Relaxed structures: amorphous Si60H33O7 at 2.113 g/cm³

A learned potential made each cell by melting and quenching, and DFT then relaxed it at 0 K.

A cell of the glass, at a fixed density (H42O9Si77), relaxed in r2SCAN+rVV10:
128
Lattice="12.2669 0 0 0 12.2669 0 0 0 12.2669" pbc="T T T"
Si 2.87 1.358 0.284
Si 9.06 5.172 0.318
H 1.328 8.028 0.337
Si 7.837 10.097 0.309
H 2.278 10.248 0.285
Si 6.453 1.436 0.5
Si 0.524 1.127 0.637
Si 11.343 5.49 0.602
Si 4.616 8.15 0.771
Si 5.539 10.284 0.844
H 0.27 2.578 0.864
Si 2.523 5.149 0.899
Si 2.385 8.898 0.907
Si 11.322 10.101 1.005
Si 9.512 11.646 0.971
H 3.252 2.336 1.344
H 11.603 4.163 1.255
Si 6.006 3.579 1.457
H 2.501 6.382 1.716
H 2.054 4.056 1.784
Si 8.297 8.816 2.224
Si 0.019 11.804 2.224
Si 7.899 4.747 2.252
H 2.106 9.038 2.362
Si 11.563 6.82 2.452
Si 7.071 0.465 2.602
H 10.693 3.204 2.739
Si 10.548 8.884 2.787
H 0.7 6.902 2.936
H 3.898 0.272 2.975
Si 5.005 7.48 3.031
Si 7.266 6.896 3.07
Si 5.177 9.825 3.143
Si 10.147 11.835 3.215
O 1.311 11.626 3.306
H 3.481 3.785 3.355
Si 4.853 3.238 3.46
Si 7.331 10.529 3.515
Si 5.036 0.956 3.637
O 1.141 1.934 3.649
Si 9.51 3.581 3.578
H 3.958 10.481 3.668
H 0.714 4.472 3.799
Si 8.799 1.306 3.932
H 2.339 5.795 3.92
Si 10.42 5.766 4.166
Si 1.355 0.5 4.439
Si 3.376 6.637 4.549
Si 0.952 3.272 4.581
H 2.139 9.679 4.772
H 5.211 0.547 5.049
Si 8.526 6.825 5.03
Si 11.353 9.065 4.974
H 0.132 7.996 5.064
H 11.487 5.652 5.187
H 8.293 1.215 5.337
H 11.968 10.365 5.284
O 2.672 0.719 5.391
O 0.115 0.326 5.508
O 2.285 3.329 5.55
Si 5.706 3.907 5.533
O 11.987 2.881 5.611
Si 2.663 8.556 5.586
Si 7.92 10.202 5.698
H 4.775 10.962 5.71
Si 9.437 3.641 6.043
Si 7.636 4.979 6.081
H 4.014 8.947 6.079
Si 9.477 8.604 6.244
Si 4.332 5.59 6.429
H 8.111 11.524 6.363
Si 2.613 1.992 6.452
Si 12.162 1.549 6.572
H 10.454 4.582 6.581
H 0.512 5.177 6.87
H 10.929 6.724 7.148
Si 5.01 10.765 7.159
H 10.27 11.325 7.185
Si 5.548 2.367 7.323
Si 6.619 9.134 7.317
H 0.315 9.32 7.263
O 1.295 1.74 7.375
O 3.874 2.19 7.377
Si 1.339 8.253 7.456
O 10.974 1.358 7.595
Si 0.027 6.355 7.626
Si 5.728 7.035 7.635
Si 9.547 2.196 7.86
H 2.051 11.605 7.998
Si 6.132 0.281 8.085
Si 7.334 5.471 8.327
Si 8.654 8.954 8.518
Si 9.677 11.054 8.52
Si 3.36 5.301 8.602
Si 3.222 10.933 8.631
H 1.898 5.049 8.677
Si 8.24 0.58 8.947
H 0.298 10.233 8.907
H 12.182 6.05 9.061
Si 6.425 3.49 9.219
H 11.61 3.9 9.153
Si 10.127 3.96 9.324
Si 9.279 6.215 9.277
Si 2.598 8.836 9.332
H 1.957 2.205 9.539
Si 4.3 7.27 9.463
H 0.221 1.348 9.745
Si 4.517 0.162 9.839
Si 11.516 10.675 9.854
Si 4.39 3.892 10.159
Si 3.183 1.988 10.321
H 10.435 0.744 10.549
H 1.281 6.507 10.635
H 1.763 8.841 10.559
H 1.821 12.004 10.626
Si 0.398 0.217 10.674
Si 7.601 1.987 10.743
H 0.907 4.093 10.709
Si 8.701 8.696 10.907
H 11.825 7.742 11.024
Si 7.882 6.579 11.183
Si 11.009 8.948 11.294
Si 9.453 3.224 11.413
Si 5.507 6.777 11.416
Si 0.94 5.355 11.493
Si 10.312 1.159 11.978
Si 4.689 12.205 12.162
Si 4.641 4.81 12.262

A cell of the glass, at a fixed density (H44O9Si79), relaxed in r2SCAN+rVV10:
132
Lattice="12.3674 0 0 0 12.3674 0 0 0 12.3674" pbc="T T T"
Si 7.534 5.143 0.031
Si 11.83 6.032 0.077
Si 0.183 0.207 0.251
Si 11.901 9.499 0.519
Si 5.291 4.699 0.69
Si 8.475 11.604 0.666
Si 7.608 1.515 0.884
Si 5.411 8.13 0.884
Si 10.799 11.411 1.213
Si 3.632 1.126 1.321
Si 10.927 7.699 1.446
Si 8.836 8.507 1.397
Si 1.666 8.829 1.351
Si 1.885 4.443 1.471
H 6.163 9.284 1.455
Si 5.295 11.878 1.55
H 7.709 7.656 1.817
H 4.458 10.687 1.88
Si 1.668 0.138 2.027
Si 12.327 3.151 2.04
Si 3.897 3.339 2.06
Si 8.704 5.03 2.073
Si 11.065 5.022 2.162
Si 5.42 6.363 2.411
Si 1.772 6.648 2.409
H 8.979 9.617 2.355
Si 7.343 11.733 2.646
Si 8.176 2.84 2.7
Si 1.95 10.425 3.012
H 9.462 2.24 3.155
Si 11.998 6.808 3.238
Si 10.957 12.05 3.427
H 7.55 0.53 3.534
Si 0.288 1.306 3.476
H 3.73 8.505 3.461
Si 7.421 6.219 3.657
Si 3.663 7.051 3.741
H 3.27 10.51 3.658
O 7.449 10.466 3.743
H 9.652 0.24 3.846
H 7.905 7.584 3.94
H 0.93 10.22 4.074
Si 4.526 3.225 4.279
H 10.437 4.954 4.391
H 11.268 10.974 4.408
H 0.946 4.57 4.545
Si 6.827 2.935 4.616
H 3.759 2.029 4.734
H 11.784 7.16 4.659
O 5.752 8.756 4.854
H 4.076 4.416 5.047
Si 6.464 10.215 4.959
O 5.267 11.353 4.974
H 1.771 7.991 5.053
H 10.087 2.541 5.348
H 9.121 8.62 5.288
O 4.004 6.99 5.415
H 8.071 12.292 5.411
H 6.969 1.721 5.451
Si 7.546 4.91 5.625
Si 9.839 5.405 5.692
Si 0.381 1.079 5.791
Si 1.106 4.976 5.975
Si 4.606 8.396 5.976
O 3.522 9.639 5.968
H 0.751 12.026 6.03
Si 4.113 11.169 6.137
H 3.107 12.22 6.07
Si 9.78 7.674 6.227
H 12.043 9.868 6.236
Si 1.351 7.289 6.29
Si 10.525 1.54 6.374
H 2.282 4.256 6.514
O 7.109 10.194 6.454
H 1.3 1.937 6.596
Si 8.66 0.182 6.734
H 4.502 2.538 6.667
Si 11.848 8.524 6.851
Si 11.508 4.732 7.198
H 2.324 7.505 7.398
O 5.327 8.542 7.449
H 9.081 11.296 7.393
O 4.946 11.15 7.559
Si 6.115 9.994 7.744
Si 7.308 5.317 7.932
H 4.166 5.458 7.948
Si 5.105 2.45 8.025
Si 7.235 1.496 8.139
H 2.209 10.85 8.122
Si 8.556 7.336 8.192
H 7.458 8.292 8.215
H 11.164 11.052 8.195
Si 10.696 2.843 8.258
H 11.897 8.702 8.328
H 2.21 4.148 8.627
H 2.295 2.059 8.699
Si 8.461 3.423 8.653
Si 5.148 4.721 8.803
H 9.372 0.631 8.998
O 6.96 10.281 9.054
Si 3.471 1.33 9.24
Si 12.014 5.666 9.249
H 3.43 7.793 9.292
H 7.056 0.719 9.394
Si 2.57 11.589 9.367
Si 1.194 4.034 9.704
Si 11.278 11.079 9.681
H 4.737 9.541 9.779
Si 12.202 2.233 9.983
H 6.119 7.121 10.217
Si 9.736 7.695 10.183
Si 0.639 0.04 10.345
Si 9.374 12.312 10.344
Si 7.581 10.812 10.527
H 6.507 2.795 10.572
Si 0.742 7.151 10.637
Si 3.056 7.261 10.63
Si 11.661 8.995 10.608
Si 4.033 10.442 10.728
Si 10.323 5.549 10.797
Si 8.749 3.878 10.88
H 5.742 0.702 11.036
Si 4.238 5.286 10.993
Si 3.579 1.97 11.518
Si 8.338 8.884 11.546
Si 2.442 3.993 11.616
Si 6.73 7.233 11.572
Si 5.768 11.657 11.661
Si 9.421 1.852 11.825
Si 5.897 2.38 11.869
Si 11.626 2.302 12.327
Si 3.436 8.839 12.268

A cell of the glass, at a fixed density (H42O9Si77), relaxed in r2SCAN+rVV10:
128
Lattice="12.2669 0 0 0 12.2669 0 0 0 12.2669" pbc="T T T"
H 5.392 2.316 0.014
Si 3.641 9.692 0.04
Si 10.784 9.825 0.005
H 1.383 2.434 0.443
H 10.577 6.764 0.353
H 5.094 7.114 0.402
H 11.762 3.562 0.485
Si 7.396 11.432 0.452
H 2.384 4.491 0.769
Si 0.448 11.781 0.901
H 9.054 5.387 0.979
Si 7.314 9.196 0.965
Si 5.138 8.42 1.115
Si 8.923 3.925 1.184
Si 10.688 0.558 1.299
Si 10.944 2.874 1.506
H 4.015 2.198 1.556
Si 3.656 0.79 1.762
H 6.724 1.844 1.875
Si 1.028 7.863 1.912
H 0.745 6.409 2.079
Si 11.34 9.104 2.195
Si 6.998 0.477 2.332
O 7.812 3.742 2.384
O 6.131 5.853 2.528
Si 1.578 0.481 2.633
H 4.988 10.396 2.552
H 11.726 3.093 2.744
O 4.664 8.05 2.684
H 0.924 1.792 2.834
H 2.11 8.305 2.812
O 5.132 3.493 2.852
Si 6.512 4.353 3.05
O 3.559 5.599 3.042
Si 5.078 11.787 3.034
H 9.665 6.295 3.226
Si 7.768 8.794 3.219
H 2.565 3.234 3.311
Si 4.853 6.587 3.28
Si 9.847 7.77 3.325
Si 10.273 0.234 3.557
Si 3.746 4.046 3.56
H 6.997 7.69 3.824
H 3.017 10.528 3.835
H 9.88 4.199 3.898
Si 11.217 10.48 4.065
H 12.254 4.608 4.279
H 0.291 7.476 4.254
Si 8.126 0.248 4.364
Si 2.165 11.56 4.503
H 5.084 11.717 4.511
O 6.72 4.449 4.665
Si 11.022 3.958 4.805
H 2.606 7.941 4.848
O 5.142 6.529 4.897
H 0.503 1.337 4.99
Si 11.318 1.631 5.03
Si 7.677 10.341 5.045
O 4.139 4.131 5.163
Si 9.696 9.165 5.169
Si 1.194 8.01 5.314
Si 5.458 5.041 5.515
H 8.133 6.429 5.488
H 4.54 1.204 5.631
H 1.798 2.854 5.608
H 8.556 3.022 5.634
Si 0.633 10.245 5.631
H 3.768 9.663 5.695
Si 3.392 0.405 6.142
Si 7.798 1.842 6.105
H 10.694 4.661 6.069
H 6.363 2.197 6.253
H 1.892 5.338 6.265
Si 2.082 2.183 6.91
Si 8.14 6.757 6.944
Si 4.089 10.527 6.867
Si 1.132 6.418 6.957
Si 6.395 10.183 7.034
Si 10.836 0.668 7.094
O 5.83 5.023 7.062
Si 10.006 8.119 7.121
H 4.942 7.465 7.333
H 9.212 3.674 7.521
H 11.853 3.585 7.61
Si 6.314 7.947 7.685
Si 12.129 11.092 7.676
Si 11.227 6.255 7.808
Si 0.02 2.206 8.002
Si 8.745 0.936 8.087
Si 9.223 5.038 8.098
Si 2.841 3.868 8.258
H 5.031 1.202 8.396
Si 5.046 4.481 8.419
H 1.68 4.772 8.412
Si 10.686 9.62 8.738
Si 3.086 9.624 8.785
Si 7.303 11.501 8.769
Si 1.809 7.588 8.866
Si 5.408 2.391 9.231
H 0.093 5.11 9.45
Si 1.481 11.212 9.399
Si 11.759 7.723 9.566
Si 8.849 10.264 9.944
Si 6.307 7.791 9.99
Si 3.297 2.848 10.236
Si 8.258 4.878 10.194
Si 9.61 1.419 10.299
Si 11.774 2.211 10.262
Si 6.006 5.531 10.271
Si 4.847 9.572 10.343
Si 2.586 0.672 10.469
Si 12.253 4.414 10.763
Si 2.661 6.634 10.782
H 4.123 6.88 10.795
Si 6.014 11.73 10.869
H 8.978 5.856 11.054
Si 6.329 1.824 11.233
Si 8.204 8.402 11.175
Si 8.318 2.944 11.426
Si 0.603 10.254 11.395
H 11.275 5.213 11.527
Si 10.392 7.69 11.468
Si 2.211 4.48 11.556
H 5.457 5.041 11.567
Si 0.918 1.313 11.843
Si 9.488 11.767 11.796
Si 3.954 11.942 12.031
Si 1.79 8.368 12.078

A cell of the glass, at a fixed density (H42O9Si76), relaxed in r2SCAN+rVV10:
127
Lattice="12.2179 0 0 0 12.2179 0 0 0 12.2179" pbc="T T T"
O 8.485 0.68 0.051
H 10.92 9.642 0.122
H 8.165 7.679 0.226
Si 3.243 5.979 0.272
Si 6.98 0.279 0.468
Si 11.324 2.002 0.534
Si 4.764 2.484 0.474
O 5.174 9.791 0.506
Si 7.779 4.514 0.585
Si 11.793 5.775 0.556
O 6.153 1.629 0.719
H 6.116 7.195 0.71
H 1.237 8.258 0.903
H 3.67 11.849 0.87
Si 3.139 0.976 1.189
H 10.649 0.9 1.271
H 7.259 3.435 1.44
Si 1.417 6.859 1.413
H 10.389 8.551 1.455
H 8.843 10.059 1.526
Si 4.314 4.488 1.692
O 6.815 11.501 1.744
Si 11.299 3.91 1.82
Si 10.488 7.131 1.845
Si 5.869 10.19 1.914
Si 6.623 7.272 2.096
Si 8.547 5.997 2.19
H 2.321 9.957 2.177
H 1.058 1.927 2.412
O 6.709 8.903 2.436
H 12.189 11.196 2.501
H 7.648 1.649 2.655
O 4.696 10.553 2.934
Si 9.165 10.061 2.963
Si 0.795 3.194 3.17
H 11.06 7.142 3.234
Si 5.26 5.928 3.308
Si 3.287 9.749 3.288
Si 3.56 1.584 3.355
Si 9.526 4.186 3.356
Si 2.999 3.82 3.475
H 8.956 8.577 3.48
Si 11.126 11.102 3.538
H 5.005 1.307 3.605
Si 8.38 2.196 3.816
Si 1.355 7.101 3.756
H 8.151 10.752 3.799
Si 3.62 7.515 3.903
H 0.77 8.476 3.95
Si 10.207 0.847 4.398
H 6 11.976 4.743
Si 0.076 1.838 4.886
Si 2.178 0.801 4.972
Si 8.223 8.316 5.072
Si 10.555 4.981 5.297
Si 6.368 5.071 5.258
Si 2.963 10.894 5.279
Si 0.633 5.684 5.479
Si 6.884 2.805 5.556
Si 2.731 4.448 5.746
Si 8.508 6.113 5.712
Si 5.292 11.124 5.736
Si 11.583 10.71 5.783
Si 6.206 9.026 6.021
Si 4.203 7.769 6.104
Si 9.865 9.283 6.39
Si 2.898 2.269 6.62
Si 10.41 0.267 6.656
Si 4.641 5.641 6.77
Si 1.418 10.249 6.828
Si 5.181 1.982 6.985
Si 11.773 2.051 7.131
Si 10.351 3.818 7.303
Si 2.227 8.124 7.338
Si 8.151 3.084 7.514
H 9.237 12.085 7.474
Si 0.616 6.462 7.654
Si 7.872 9.083 7.712
Si 10.946 7.818 7.791
Si 5.545 12.06 7.825
Si 8.843 6.844 7.91
H 5.425 3.062 7.991
H 8.193 1.722 8.131
H 6.929 11.856 8.344
Si 1.46 1.839 8.402
H 11.062 10.892 8.428
Si 1.688 11.753 8.64
Si 5.626 6.117 8.9
Si 3.813 11.06 9.059
Si 7.068 4.318 9.185
H 2.879 5.44 9.306
Si 2.965 8.887 9.326
Si 11.201 9.653 9.263
Si 10.749 4.417 9.532
Si 6.815 8.196 9.543
H 4.558 3.874 9.668
H 11.468 1.388 9.753
H 4.873 1.461 9.825
H 8.81 12.068 9.797
Si 8.807 5.545 9.887
H 4.73 6.045 10.077
Si 1.107 10.036 10.128
H 7.365 1.679 10.262
H 6.623 3.405 10.262
H 11.948 7.353 10.312
H 3.628 8.013 10.321
O 5.848 9.305 10.269
Si 4.254 2.662 10.447
Si 0.024 5.896 10.438
Si 1.958 2.792 10.459
Si 8.646 1.065 10.636
Si 10.593 2.3 10.554
Si 2.167 5.119 10.565
O 4.075 11.211 10.715
H 9.784 8.147 10.792
Si 8.483 7.478 11.014
Si 10.25 10.37 11.24
H 1.05 0.147 11.34
Si 5.386 10.463 11.273
H 8.781 10.299 11.424
O 6.486 11.633 11.404
H 10.732 11.776 11.353
H 1.117 10.24 11.602
H 8.821 3.915 11.922
H 6.649 5.048 11.997
H 4.198 7.036 12.066
Si 1.237 1.378 12.15

A cell of the glass, at a fixed density (H42O9Si77), relaxed in r2SCAN+rVV10:
128
Lattice="12.2669 0 0 0 12.2669 0 0 0 12.2669" pbc="T T T"
H 4.008 7.984 0.085
Si 7.938 8.002 0.173
O 8.752 9.374 0.286
H 6.381 10.542 0.273
Si 10.294 12.156 0.385
O 8.944 6.802 0.588
H 3.145 0.829 0.745
H 5.259 2.048 0.656
Si 9.487 3.595 0.715
Si 3.481 4.083 0.796
Si 5.438 11.329 1.101
O 6.708 7.936 1.242
H 4.85 4.418 1.287
H 7.037 5.272 1.347
Si 9.805 10.126 1.31
Si 8.509 5.492 1.504
H 7.417 1.739 1.56
Si 2.205 2.281 1.631
Si 6.017 1.274 1.675
Si 1.758 5.457 1.656
Si 11.817 9.021 1.827
Si 1.255 10.561 2.244
Si 11.03 0.683 2.437
H 8.227 0.236 2.487
H 7.182 10.404 2.646
Si 10.356 2.828 2.685
Si 12.229 4.305 2.66
Si 1.042 0.503 2.768
Si 6.382 8.099 2.84
Si 8.471 11.112 2.943
H 3.095 7.878 2.987
Si 5.134 10.034 3.002
H 7.475 3.137 3.295
H 4.5 3.383 3.277
O 5.437 6.818 3.307
Si 2.929 9.477 3.403
H 10.527 12.071 3.547
Si 2.016 6.785 3.57
H 3.451 11.724 3.564
Si 5.104 2.088 3.661
Si 1.789 3.434 3.736
Si 8.908 5.7 3.796
Si 12.241 7.844 3.762
Si 11.184 5.827 3.992
Si 8.64 3.435 4.182
H 5.559 10.751 4.234
Si 8.082 7.742 4.454
Si 3.624 0.567 4.564
H 6.245 4.797 4.597
Si 5.194 5.839 4.593
Si 1.518 1.46 4.811
H 5.958 2.407 4.827
Si 3.01 5.103 4.882
H 7.442 1.019 5.105
Si 8.74 11.079 5.205
H 10.929 3.119 5.575
H 7.106 7.741 5.562
Si 9.562 9.023 5.644
Si 11.838 9.089 5.625
Si 2.799 9.623 5.707
H 4.398 12.225 5.658
Si 11.564 4.448 5.802
Si 8.324 1.9 5.927
H 7.421 11.132 5.919
O 5.353 6.689 6.026
H 0.723 4.161 6.125
H 4.134 10.075 6.161
Si 10.048 0.369 6.306
H 2.59 8.258 6.264
Si 0.089 0.711 6.385
Si 0.913 10.793 6.417
H 1.18 6.522 6.471
H 3.583 2.819 6.744
Si 3.471 4.274 7.105
Si 0.128 7.393 7.084
O 7.496 5.535 7.152
H 3.002 0 7.439
H 5.378 0.263 7.446
Si 10.805 5.801 7.435
Si 5.955 6 7.378
O 4.992 4.716 7.608
H 5.621 9.327 7.757
Si 9.071 9.19 7.873
Si 7.372 2.034 8.046
H 5.976 2.525 8.106
H 3.409 7.008 8.128
H 7.635 9.025 8.198
Si 4.226 12.025 8.241
Si 8.706 5.523 8.293
Si 9.702 11.415 8.306
Si 0.191 1.35 8.63
O 6.019 6.962 8.682
H 9.881 8.244 8.668
Si 0.98 10.392 8.693
Si 4.641 9.795 8.767
Si 2.161 4.395 9.031
Si 12.149 4.941 9.071
Si 7.828 0.065 9.241
Si 3.113 8.033 9.175
Si 0.773 8.171 9.152
Si 8.737 3.427 9.271
H 8.508 6.608 9.273
H 2.191 11.008 9.323
H 6.716 11.345 9.279
Si 10.983 2.944 9.425
Si 11.622 11.689 9.549
Si 1.962 2.235 9.883
H 5.356 9.843 10.084
Si 3.944 1.018 10.165
Si 6.256 6.815 10.311
H 5.074 1.958 10.42
H 6.721 5.426 10.563
Si 11.177 8.419 10.566
O 7.369 7.854 10.934
Si 3.098 5.189 11.011
Si 11.611 6.053 11.003
Si 4.158 7.216 11.084
Si 8.382 0.624 11.431
Si 7.987 2.897 11.414
Si 0.036 0.075 11.644
H 6.559 3.242 11.636
Si 11.292 3.791 11.603
Si 0.805 2.325 11.95
Si 1.378 6.47 11.945
Si 0.681 8.655 12.054
Si 3.625 11.962 12.058
H 7.292 0 12.203
Si 1.674 10.765 12.239

A cell of the glass, at a fixed density (H44O9Si79), relaxed in r2SCAN+rVV10:
132
Lattice="12.3674 0 0 0 12.3674 0 0 0 12.3674" pbc="T T T"
H 9.415 6.387 0.083
Si 12.269 11.818 0.135
Si 2.93 5.461 0.216
Si 6.511 7.747 0.169
H 7.619 8.729 0.279
H 2.985 9.25 0.368
H 9.545 10.031 0.495
Si 9 11.403 0.674
Si 10.312 3.164 0.821
Si 6.931 5.583 0.755
Si 6.72 11.553 0.766
Si 6.627 1.554 0.949
Si 1.383 3.796 0.95
Si 3.79 12.355 0.982
Si 4.897 4.603 1.143
Si 11.708 7.221 1.375
Si 11.681 4.908 1.531
Si 1.646 12.09 1.585
Si 3.073 7.075 1.855
Si 5.04 8.28 1.885
Si 10.745 12.213 1.886
Si 8.355 2.652 2.018
H 10.449 7.631 2.069
Si 5.012 10.61 2.057
H 8.742 8.763 2.17
Si 4.84 1.484 2.438
Si 11.488 1.967 2.437
Si 1.443 1.905 2.459
H 4.112 2.779 2.535
Si 1.108 7.973 2.63
Si 8.036 4.852 2.749
Si 1.17 10.29 3.011
H 2.515 4.29 3.097
H 7.049 11.943 3.201
H 10.582 9.57 3.364
Si 10.297 4.93 3.481
Si 8.216 9.077 3.522
Si 3.243 5.506 3.585
Si 11.352 10.807 3.573
Si 9.027 1.364 3.855
Si 6.25 7.793 3.856
Si 8.244 11.45 3.944
Si 4.645 10.918 4.431
Si 10.749 2.879 4.484
Si 5.231 0.824 4.617
Si 1.375 6.556 4.553
Si 6.833 5.592 4.69
O 10.464 6.09 4.653
H 11.701 8.273 4.691
O 9.135 8.354 4.673
Si 1.863 2.187 4.784
Si 2.367 10.543 4.943
Si 7.24 1.775 5.201
H 7.081 3.254 5.203
Si 0.385 3.946 5.233
Si 4.723 4.727 5.188
Si 10.482 7.62 5.151
H 7.796 11.428 5.355
Si 5.45 9.059 5.631
Si 4.033 2.494 5.66
Si 1.339 0.099 5.803
Si 11.568 11.542 5.77
Si 1.811 8.45 6.01
H 6.735 9.203 6.332
H 11.785 10.268 6.521
O 10.465 7.776 6.772
H 4.055 11.331 6.943
Si 7.633 5.29 7.025
Si 3.823 7.94 6.951
Si 8.147 0.99 7.137
H 9.106 5.481 7.119
H 0.799 8.603 7.093
O 8.756 9.938 7.121
H 1.69 0.271 7.24
Si 10.399 0.481 7.261
Si 4.353 5.737 7.321
H 11.101 1.788 7.425
Si 0.459 4.732 7.393
H 1.449 5.852 7.392
H 11.501 5.375 7.471
O 7.143 12.092 7.477
Si 9.417 8.554 7.718
Si 4.793 2.545 7.887
H 8.289 7.679 8.044
Si 7.636 10.688 8.08
H 1.381 1.909 8.295
Si 7.02 3.32 8.26
H 6.482 9.84 8.277
O 8.114 2.091 8.355
Si 3.785 11.247 8.401
H 10.58 12.108 8.54
H 3.446 8.348 8.557
H 2.354 10.916 8.623
H 10.123 4.565 8.659
Si 3.435 4.259 8.839
Si 6.211 6.113 8.752
H 12.178 7.064 8.834
H 4.6 10.141 8.936
Si 1.388 3.246 8.959
O 10.16 9.005 9.084
Si 4.6 0.789 9.416
H 0.1 0.423 9.547
O 8.393 10.996 9.479
H 0.158 10.341 9.724
H 5.976 0.414 9.862
Si 10.68 4.651 10.031
H 6.142 9.199 9.987
H 4.256 4.222 10.113
Si 3.427 7.865 10.141
Si 12.304 6.389 10.154
Si 9.441 9.972 10.21
Si 6.466 4.274 10.324
H 8.52 6.99 10.298
Si 5.743 7.811 10.32
Si 2.224 5.925 10.4
H 9.091 2.066 10.553
H 10.51 10.767 10.803
Si 12.211 1.056 10.866
Si 10.439 2.53 10.979
Si 9.057 5.871 11.111
H 8.563 9.186 11.076
Si 0.409 9.992 11.15
H 3.479 10.908 11.083
Si 1.52 2.583 11.254
Si 2.676 9.68 11.34
Si 3.642 1.484 11.432
O 7.665 4.924 11.531
H 10.206 8.37 11.498
Si 11.65 8.04 11.622
H 6.322 11.145 11.744
H 9.105 12.151 11.752
Si 5.38 2.96 11.949
